Relaxed structures: Fm-3m Al(100) on I41/amd ScVO4(101)

8 cells of Al(100) on 2 of ScVO4(101), with [01-1] along [1-1-1]; the film is strained by +1.8% and −4.0% in the plane and +1.5% along its normal. The learned potential PET-MAD placed the film on the substrate, for up to three pairs of terminations. DFT then relaxed up to 6 Å on each side of the interface, with the rest of the substrate held and the rest of the film rigid, and the same atoms of each slab alone.

The interface (Al48O64Sc16V16), relaxed in r2SCAN+rVV10:
144
Lattice="5.6838 0 0 -2.3916 10.8804 0 0 0 43.2" pbc="T T F"
O -0.116 2.417 7.001
O 3.918 4.631 7.004
O 1.531 7.858 7.001
O -0.12 10.071 7.004
Sc 1.305 0.971 7.246
Sc 2.951 6.411 7.246
O 1.236 5.14 7.516
O 2.882 10.58 7.516
O 2.872 2.129 7.7
O -1.166 7.569 7.7
V 4.252 3.157 7.769
V 0.215 8.597 7.769
V 1.338 5.213 9.161
V 2.984 10.653 9.161
O 1.099 0.815 9.252
O 2.745 6.256 9.252
O 4.392 3.26 9.501
O 0.354 8.7 9.501
O 3.98 0.384 9.915
O 1.516 3.7 9.914
O -0.058 5.824 9.915
O 3.162 9.14 9.914
Sc 2.609 1.938 10.226
Sc -1.429 7.378 10.226
Sc -0.32 3.982 11.329
Sc 1.326 9.422 11.329
O 2.27 0.042 11.699
O 0.699 2.161 11.699
O 3.916 5.482 11.699
O 2.345 7.601 11.699
O 3.551 2.635 11.929
O -0.487 8.075 11.929
O 1.179 5.093 12.416
O 2.825 10.534 12.416
V 0.901 0.668 12.482
V 2.547 6.109 12.482
V 3.743 2.778 13.617
V -0.295 8.218 13.617
O -0.573 3.793 13.683
O 1.073 9.233 13.683
O 1.092 0.811 14.17
O 2.739 6.251 14.17
O 3.934 1.29 14.428
O 2.374 3.392 14.428
O -0.103 6.731 14.428
O -1.663 8.832 14.428
Sc 0.901 4.887 14.752
Sc 2.547 10.327 14.752
Sc 2.096 1.556 15.888
Sc 3.743 6.996 15.888
O 0.623 3.051 16.212
O -0.937 5.152 16.212
O 2.269 8.491 16.212
O 0.709 10.593 16.212
O 0.259 0.192 16.47
O 1.905 5.632 16.47
O 3.57 2.65 16.957
V -0.745 3.665 17.023
O -0.467 8.09 16.957
V 0.901 9.105 17.023
V 0.45 0.334 18.158
O 1.818 1.35 18.224
V 2.096 5.774 18.158
O 3.465 6.79 18.224
O -0.596 3.777 18.738
O 1.05 9.186 18.742
O 4.744 0.918 18.94
O 2.296 4.289 18.954
O 0.704 6.354 18.968
O -1.769 9.713 18.958
Sc 3.294 2.435 19.242
Sc -0.744 7.879 19.283
Sc 0.478 4.547 20.358
Sc 2.1 9.962 20.363
O 2.995 0.493 20.713
O 1.475 2.717 20.656
O -1.022 6.007 20.801
O 3.128 8.152 20.779
O 4.219 2.873 21.105
O 0.147 8.544 21.165
O 0.253 0.215 21.409
O 1.931 5.723 21.411
V 1.665 1.229 21.461
V 3.353 6.698 21.619
O 0.105 4.254 22.622
V 4.418 3.195 22.742
V 0.458 8.758 22.81
O 1.881 9.71 22.764
O 1.763 1.348 23.13
O 3.088 3.989 23.353
Sc 1.576 5.353 23.409
O 3.386 6.786 23.394
Sc 0.084 0.052 23.474
O 0.649 7.238 23.72
O -0.783 9.534 23.837
O 4.701 1.801 23.879
Al 3.519 7 25.23
Al 0.661 7.169 25.612
Al 4.625 1.825 25.736
Al -0.695 9.632 25.742
Al 1.802 1.706 25.981
Al -0.76 4.668 26.072
Al 2.16 9.648 26.052
Al 2.028 4.609 26.171
Al 0.364 0.328 27.917
Al 3.207 0.337 27.91
Al 0.487 3.063 28.002
Al 3.366 3.055 27.976
Al 0.714 8.51 28.049
Al 3.614 8.471 27.998
Al 0.602 5.836 28.125
Al 3.461 5.829 28.093
Al 4.71 1.694 30.044
Al 1.87 1.702 30.073
Al -0.879 4.416 30.116
Al 1.978 4.41 30.101
Al -0.758 7.163 30.137
Al 2.091 7.172 30.113
Al -0.65 9.885 30.06
Al 2.199 9.877 30.088
Al 0.384 0.348 32.128
Al 3.225 0.348 32.128
Al 0.496 3.069 32.128
Al 3.338 3.069 32.128
Al 0.609 5.789 32.128
Al 3.451 5.789 32.128
Al 0.721 8.509 32.128
Al 3.563 8.509 32.128
Al 1.859 1.706 34.163
Al 4.701 1.706 34.163
Al -0.87 4.426 34.163
Al 1.972 4.426 34.163
Al -0.757 7.146 34.163
Al 2.084 7.146 34.163
Al -0.645 9.866 34.163
Al 2.197 9.866 34.163
Al 0.384 0.347 36.213
Al 3.226 0.347 36.213
Al 0.496 3.067 36.213
Al 3.338 3.067 36.213
Al 0.609 5.787 36.213
Al 3.451 5.787 36.213
Al 0.722 8.507 36.213
Al 3.564 8.507 36.213

The strained slab of Fm-3m Al(100) alone (Al48), relaxed in r2SCAN+rVV10:
48
Lattice="5.6838 0 0 -2.3916 10.8804 0 0 0 24" pbc="T T F"
Al 1.861 1.717 6.883
Al 4.703 1.717 6.883
Al -0.868 4.437 6.883
Al 1.974 4.437 6.883
Al -0.756 7.157 6.883
Al 2.086 7.157 6.883
Al -0.643 9.877 6.883
Al 2.199 9.877 6.883
Al 0.384 0.357 8.915
Al 3.226 0.357 8.915
Al 0.497 3.077 8.915
Al 3.338 3.077 8.915
Al 0.609 5.797 8.915
Al 3.451 5.797 8.915
Al 0.722 8.517 8.915
Al 3.564 8.517 8.915
Al 1.861 1.717 10.991
Al 4.703 1.717 10.991
Al -0.868 4.437 10.991
Al 1.974 4.437 10.991
Al -0.755 7.157 10.991
Al 2.087 7.157 10.991
Al -0.643 9.877 10.991
Al 2.199 9.877 10.991
Al 0.385 0.358 13.016
Al 3.226 0.358 13.016
Al 0.497 3.078 13.016
Al 3.339 3.078 13.016
Al 0.61 5.798 13.016
Al 3.452 5.798 13.016
Al 0.722 8.518 13.016
Al 3.564 8.518 13.016
Al 1.86 1.715 15.051
Al 4.702 1.715 15.051
Al -0.869 4.435 15.051
Al 1.973 4.435 15.051
Al -0.757 7.155 15.051
Al 2.085 7.155 15.051
Al -0.644 9.875 15.051
Al 2.198 9.875 15.051
Al 0.385 0.356 17.101
Al 3.227 0.356 17.101
Al 0.497 3.076 17.101
Al 3.339 3.076 17.101
Al 0.61 5.796 17.101
Al 3.452 5.796 17.101
Al 0.722 8.516 17.101
Al 3.564 8.516 17.101
